Relaxed surfaces of Zr5Cl4 (P-3m1)

Miller indices refer to the conventional cell with roughly a = 3.4 Å, c = 20.7 Å. A slab's termination, or an adsorbate's site, needn't be the most stable one. Unless it was free, the lattice is the bulk crystal's, which may come from another functional.

A (0001) slab (4 Cl and 5 Zr atoms), relaxed in r2SCAN with the first 3 atoms held:
9
Lattice="3.3992 0 0 -1.6996 2.9438 0 0 0 32.7186" pbc="T T F"
Cl 0 0 13.382
Cl 0 1.963 16.723
Zr 1.7 0.981 18.475
Cl 0 0 7.489
Zr 0 1.963 9.244
Zr 1.7 0.981 11.634
Zr 0 0 20.97
Zr 0 1.963 23.464
Cl 1.7 0.981 25.209
